Relaxed point defects in Sc3Mn3Al7Si5 (P63/mmc)

Each is one defect in a periodic cell, named by the atoms that it adds and removes. Nearby atoms may have rearranged, and its site needn't be the most stable one. Unless it was free, the lattice is the bulk crystal's, which may come from another functional.

One Sc vacancy (Al42Mn18Sc17Si30), relaxed in r2SCAN:
107
Lattice="8.2783 0 -8.9022 -4.1391 7.1692 -8.9022 0 0 26.7066" pbc="T T T"
Al 2.095 6 -12.643
Sc 4.148 4.297 -11.125
Si 0 6.318 -11.128
Al 2.102 5.987 -9.609
Mn 6.178 3.59 -8.931
Si -0.003 4.786 -8.56
Al 6.223 1.197 -8.17
Al 4.143 4.793 -8.173
Si 2.833 3.136 -6.677
Si 5.639 3.194 -6.677
Sc 1.654 5.727 -6.676
Sc -1.665 5.762 -6.676
Al 6.223 1.198 -5.187
Al 4.142 4.789 -5.18
Si -0.002 4.785 -4.793
Mn -2.071 3.594 -4.453
Mn 2.061 3.581 -4.45
Mn 6.179 3.589 -4.423
Si 4.127 2.386 -4.113
Al -0.004 2.361 -3.733
Al -2.089 5.999 -3.736
Al 2.098 5.983 -3.739
Sc 2.482 1.441 -2.209
Sc 5.796 1.441 -2.243
Si -1.318 4.01 -2.224
Si 1.32 4.005 -2.224
Sc 4.139 4.288 -2.226
Si 0.003 6.31 -2.214
Al 4.139 7.165 -2.226
Al -2.061 5.971 -0.696
Al 2.064 5.969 -0.697
Al -0.001 2.369 -0.618
Si 4.151 2.386 -0.339
Mn 4.148 0.001 0
Mn 2.1 3.589 -0.029
Si 0.001 4.648 0.505
Al 2.055 1.199 0.736
Al 6.246 1.176 0.704
Al 4.136 4.789 0.728
Al 8.275 0.001 2.225
Al 0 0.081 2.226
Si 4.155 0.869 2.227
Si 5.446 3.136 2.225
Si 2.639 3.194 2.226
Sc -1.658 5.769 2.225
Sc 1.658 5.769 2.226
Al 2.055 1.197 3.718
Al 6.247 1.175 3.746
Al 4.135 4.793 3.722
Si -0.001 4.648 3.946
Mn 4.149 0.003 4.455
Mn 2.1 3.59 4.48
Si 4.15 2.389 4.785
Al 0.001 2.369 5.069
Al -2.064 5.969 5.147
Al 2.061 5.971 5.147
Al 0.008 0.005 6.692
Sc 2.49 1.442 6.664
Sc 5.79 1.436 6.68
Si -1.32 4.005 6.675
Si 1.318 4.01 6.676
Sc 4.13 4.297 6.674
Si -0.003 6.31 6.665
Al 0.004 2.361 8.184
Al -2.098 5.983 8.19
Al 2.089 5.998 8.187
Si 4.138 2.393 8.565
Mn 4.14 0.007 8.914
Mn -2.061 3.581 8.9
Mn 2.071 3.594 8.904
Si 0.003 4.785 9.244
Al 2.041 1.185 9.607
Al 6.237 1.186 9.611
Al 4.138 4.827 9.627
Si 4.139 0.879 11.128
Sc -0.012 2.878 11.125
Si 2.803 3.164 11.127
Si 5.475 3.164 11.128
Sc -1.654 5.727 11.126
Sc 1.665 5.762 11.127
Al 2.041 1.186 12.644
Al 6.238 1.185 12.648
Al 4.14 4.827 12.628
Si 0.003 4.786 13.011
Mn 4.138 0.007 13.342
Mn -2.062 3.581 13.355
Mn 2.07 3.593 13.352
Si 4.141 2.393 13.69
Al 0.003 2.366 14.067
Al -2.102 5.987 14.06
Al 8.27 0.004 15.563
Sc 2.489 1.436 15.575
Sc 5.789 1.442 15.592
Si -1.331 4.019 15.579
Si 1.331 4.019 15.578
Al -0.003 2.365 17.09
Al -2.095 6 17.094
Si 4.128 2.389 17.471
Mn 4.129 0.003 17.8
Mn -2.07 3.593 17.806
Mn 2.062 3.581 17.802
Al 2.032 1.175 18.509
Al 0.003 0.001 20.03
Si 4.124 0.869 20.028
Sc 0.012 2.877 20.032
Al 2.032 1.176 21.551
Mn 4.13 0.001 22.255

One Mn vacancy (Al42Mn17Sc18Si30, net moment 0.2 μB), relaxed in r2SCAN:
107
Lattice="8.2783 0 -8.9022 -4.1391 7.1692 -8.9022 0 0 26.7066" pbc="T T T"
Al 2.116 6.016 -12.668
Si -0.001 6.336 -11.156
Sc 4.142 4.297 -11.133
Al 2.074 6.034 -9.615
Mn 2.066 3.62 -8.909
Si -0.001 4.7 -8.513
Al 6.249 1.175 -8.192
Al 4.142 4.826 -8.2
Si 2.814 3.161 -6.681
Si 5.463 3.159 -6.683
Sc -1.663 5.727 -6.659
Sc 1.665 5.731 -6.664
Al 8.27 0.008 -6.649
Al 6.237 1.178 -5.17
Al 4.14 4.828 -5.176
Si 0.003 4.772 -4.757
Mn 2.07 3.585 -4.451
Mn 6.202 3.586 -4.453
Mn -2.063 3.583 -4.449
Mn 0.011 7.163 -4.435
Si 4.136 2.397 -4.145
Al -0.001 2.342 -3.726
Al -2.098 5.992 -3.732
Al 2.106 5.991 -3.736
Sc 4.138 4.336 -2.27
Al -4.131 7.162 -2.253
Sc 2.474 1.439 -2.239
Sc 5.802 1.442 -2.243
Si -1.324 4.01 -2.219
Si 1.325 4.008 -2.221
Si -0.001 6.305 -2.214
Al -0.002 2.343 -0.702
Al -2.11 5.994 -0.711
Al 2.101 5.985 -0.705
Si 4.14 2.469 -0.389
Mn 2.073 3.549 0.007
Mn -2.07 3.585 0
Mn 6.207 3.551 0.001
Si -0.002 4.773 0.336
Al 2.065 1.135 0.713
Al 6.215 1.139 0.712
Al 4.14 4.831 0.696
Sc -0.003 2.873 2.231
Si 2.825 3.16 2.223
Si 5.453 3.167 2.223
Sc -1.651 5.733 2.223
Sc 1.638 5.736 2.227
Al 4.14 7.157 2.22
Si 4.14 0.833 2.254
Al 4.135 4.818 3.741
Al 2.024 1.154 3.766
Al 6.256 1.164 3.758
Si -0.005 4.776 4.117
Mn 2.068 3.569 4.435
Si 4.137 2.379 4.775
Al -0.003 2.35 5.162
Al -2.105 5.998 5.153
Al 2.1 5.988 5.162
Sc 2.488 1.436 6.686
Sc 5.78 1.429 6.685
Si -1.325 4.011 6.672
Si 1.325 4.008 6.675
Sc 4.138 4.288 6.668
Si 0.001 6.306 6.674
Al 4.131 7.152 6.658
Al 0.003 2.343 8.198
Al -2.099 5.985 8.19
Al 2.109 5.991 8.185
Si 4.136 2.395 8.572
Mn 4.139 0 8.909
Mn 2.07 3.585 8.902
Si 0.003 4.775 9.232
Al 2.03 1.179 9.619
Al 6.238 1.184 9.614
Al 4.136 4.827 9.606
Al 0.008 0.017 11.147
Si 4.138 0.864 11.13
Sc 0.001 2.881 11.136
Si 2.814 3.161 11.129
Si 5.464 3.158 11.132
Sc -1.641 5.74 11.119
Sc 1.651 5.733 11.119
Al 2.039 1.181 12.642
Al 4.142 4.819 12.643
Al 6.244 1.172 12.651
Si 0.002 4.791 13.029
Mn 4.139 0 13.353
Mn -2.07 3.585 13.353
Mn 2.071 3.6 13.369
Si 4.144 2.393 13.688
Al -2.117 6.005 14.046
Al 0.005 2.352 14.063
Al -0.001 0.013 15.585
Sc 2.501 1.433 15.577
Sc 5.79 1.436 15.582
Si -1.314 4.002 15.581
Si 1.314 4.009 15.581
Al -0.001 2.338 17.108
Al -2.076 6.03 17.092
Si 4.141 2.396 17.469
Mn 4.139 0 17.797
Mn -2.068 3.618 17.803
Al 2.038 1.184 18.509
Si 4.14 0.864 20.019
Sc 0.001 2.833 20.075
Al 2.033 1.178 21.54
Mn 4.128 0.006 22.239

One Al vacancy (Al41Mn18Sc18Si30), relaxed in r2SCAN:
107
Lattice="8.2783 0 -8.9022 -4.1391 7.1692 -8.9022 0 0 26.7066" pbc="T T T"
Al 2.111 5.998 -12.649
Sc 4.141 4.288 -11.124
Si 0 6.309 -11.128
Al 2.094 5.989 -9.61
Mn 2.069 3.586 -8.901
Si -0.016 4.789 -8.554
Al 4.136 4.815 -8.185
Al 6.268 1.161 -8.139
Si 2.8 3.163 -6.677
Si 5.456 3.162 -6.677
Sc 1.632 5.745 -6.675
Sc -1.707 5.765 -6.677
Al 6.268 1.16 -5.214
Al 4.135 4.813 -5.166
Si -0.016 4.789 -4.8
Mn 2.068 3.585 -4.453
Mn 4.134 0 -4.447
Mn -2.067 3.58 -4.447
Mn 6.205 3.587 -4.448
Si 4.149 2.383 -4.129
Al -0.001 2.361 -3.744
Al -2.111 5.999 -3.746
Al 2.091 5.988 -3.739
Sc 2.496 1.439 -2.229
Sc 5.782 1.439 -2.222
Si -1.325 4.014 -2.226
Si 1.326 4.011 -2.225
Sc 4.139 4.286 -2.226
Si -0.003 6.313 -2.227
Al 0 2.342 -0.705
Al -2.094 5.988 -0.708
Al 2.092 5.986 -0.712
Si 4.129 2.383 -0.323
Mn 4.144 0 -0.004
Mn -2.072 3.589 -0.004
Mn 2.073 3.587 -0.004
Mn -0.001 7.168 0.002
Si 0 4.761 0.348
Al 6.241 1.18 0.717
Al 4.143 4.813 0.715
Al 2.011 1.16 0.763
Si 4.149 0.863 2.226
Sc 0 2.808 2.226
Si 2.822 3.162 2.225
Si 5.478 3.163 2.225
Sc -1.652 5.71 2.227
Sc 1.652 5.71 2.224
Al 2.01 1.161 3.688
Al 6.24 1.182 3.736
Al 4.142 4.815 3.734
Si 0 4.761 4.103
Mn 0.001 7.168 4.449
Mn 4.143 0.002 4.454
Mn 2.072 3.589 4.455
Si 4.128 2.385 4.773
Al 0 2.342 5.156
Al -2.092 5.986 5.163
Al 2.094 5.988 5.158
Al 0 0 6.695
Sc 2.494 1.442 6.68
Sc 5.781 1.442 6.677
Si -1.326 4.011 6.675
Si 1.325 4.014 6.677
Sc 4.137 4.288 6.673
Si 0.003 6.313 6.678
Al 0.001 2.361 8.195
Al -2.091 5.988 8.19
Al 2.111 5.999 8.197
Si 4.138 2.402 8.58
Mn -2.068 3.585 8.904
Mn 2.067 3.58 8.898
Mn 6.209 3.58 8.899
Si 0.016 4.789 9.25
Al 2.041 1.174 9.619
Al 6.236 1.174 9.617
Al 4.139 4.848 9.665
Al 0 0 11.131
Si 4.139 0.844 11.128
Sc 0.02 2.883 11.129
Si 2.812 3.144 11.128
Si 5.466 3.144 11.128
Sc -1.632 5.745 11.126
Sc 1.707 5.765 11.128
Al 2.042 1.174 12.638
Al 6.238 1.174 12.636
Al 4.14 4.848 12.59
Si 0.016 4.789 13.005
Mn -2.069 3.586 13.351
Mn 2.069 3.58 13.357
Si 4.14 2.402 13.676
Al 0.001 2.365 14.065
Al -2.094 5.989 14.061
Al 0 0 15.579
Sc 2.497 1.442 15.579
Sc 5.784 1.442 15.575
Si -1.329 4.015 15.58
Si 1.329 4.015 15.578
Al -0.001 2.365 17.092
Al -2.111 5.998 17.1
Si 4.15 2.385 17.482
Mn 4.135 0.002 17.801
Al 2.038 1.182 18.52
Al 0 0 20.027
Si 4.129 0.863 20.03
Sc -0.02 2.883 20.028
Al 2.037 1.18 21.538
Al 0 0 24.462

One Si vacancy (Al42Mn18Sc18Si29), relaxed in r2SCAN:
107
Lattice="8.2783 0 -8.9022 -4.1391 7.1692 -8.9022 0 0 26.7066" pbc="T T T"
Mn 6.206 3.583 -13.344
Al 2.109 5.992 -12.656
Si 0.004 6.3 -11.158
Sc 4.139 4.296 -11.128
Al 4.139 7.162 -11.128
Al 2.114 6.002 -9.606
Mn -0.005 7.157 -8.969
Mn 6.213 3.574 -8.895
Si 0.002 4.782 -8.564
Al 6.244 1.167 -8.181
Al 4.141 4.817 -8.184
Si 2.811 3.156 -6.68
Si 5.476 3.156 -6.675
Sc -1.647 5.732 -6.687
Sc 1.646 5.732 -6.666
Al 6.237 1.17 -5.169
Al 4.143 4.818 -5.162
Si -0.002 4.782 -4.79
Mn 2.073 3.583 -4.449
Mn 0.005 7.157 -4.384
Si 4.143 2.382 -4.113
Al 0.004 2.348 -3.735
Al -2.114 6.002 -3.747
Al 2.115 5.998 -3.734
Sc 2.495 1.433 -2.211
Sc 5.785 1.429 -2.216
Si -1.323 4.009 -2.213
Si 1.334 4.004 -2.214
Sc 4.142 4.283 -2.204
Si -0.004 6.3 -2.195
Al 4.137 7.165 -2.209
Al 0.022 2.322 -0.685
Al -2.109 5.992 -0.697
Al 2.094 5.999 -0.712
Si 4.139 2.384 -0.28
Mn 2.071 3.598 0.005
Mn -0.002 7.163 0.011
Si 0 4.778 0.337
Al 4.14 4.883 0.694
Al 2.12 1.173 0.795
Al 6.15 1.168 0.804
Al 0 0.003 2.236
Sc 0.025 2.874 2.226
Si 2.869 3.223 2.22
Si 5.409 3.223 2.231
Sc -1.651 5.735 2.227
Sc 1.651 5.745 2.229
Al 2.128 1.168 3.647
Al 6.158 1.173 3.656
Al 4.138 4.883 3.757
Si -0.005 4.779 4.119
Mn 2.069 3.591 4.45
Mn -2.065 3.578 4.45
Mn -0.004 7.168 4.457
Si 4.139 2.385 4.731
Al 0.015 2.312 5.136
Al -2.106 5.988 5.166
Al 2.092 6.002 5.178
Sc 2.493 1.429 6.667
Sc 5.783 1.433 6.662
Si -1.318 3.996 6.669
Si 1.318 3.996 6.684
Sc 4.136 4.284 6.656
Si 0 6.324 6.677
Al -0.015 2.312 8.218
Al -2.092 6.002 8.175
Al 2.105 5.988 8.187
Si 4.135 2.382 8.564
Mn -2.069 3.591 8.904
Mn 2.065 3.578 8.903
Mn 6.205 3.583 8.9
Mn 0.004 7.168 8.896
Si 0.005 4.779 9.234
Al 2.04 1.17 9.62
Al 6.236 1.175 9.613
Al 4.135 4.818 9.613
Al -0.001 0.003 11.118
Si 4.14 0.854 11.132
Sc -0.025 2.874 11.127
Si 2.802 3.156 11.126
Si 5.467 3.156 11.131
Sc -1.652 5.745 11.124
Sc 1.651 5.735 11.126
Al 2.034 1.167 12.632
Al 6.24 1.175 12.647
Al 4.137 4.817 12.635
Si 0 4.778 13.017
Mn -2.071 3.599 13.349
Mn 2.065 3.574 13.347
Mn 0.002 7.163 13.343
Si 4.138 2.384 13.688
Al -0.023 2.322 14.038
Al -2.095 5.999 14.065
Sc 2.482 1.439 15.572
Sc 5.796 1.439 15.586
Si -1.334 4.004 15.567
Si 1.322 4.009 15.567
Al -4.137 7.165 15.562
Al -0.005 2.348 17.088
Al -2.115 5.998 17.087
Si 4.14 2.384 17.47
Mn 2.072 3.583 17.795
Al 2.038 1.175 18.511
Al 0 0.018 20.03
Si 4.138 0.854 20.026
Sc 0 2.869 20.03
Al 2.041 1.175 21.544
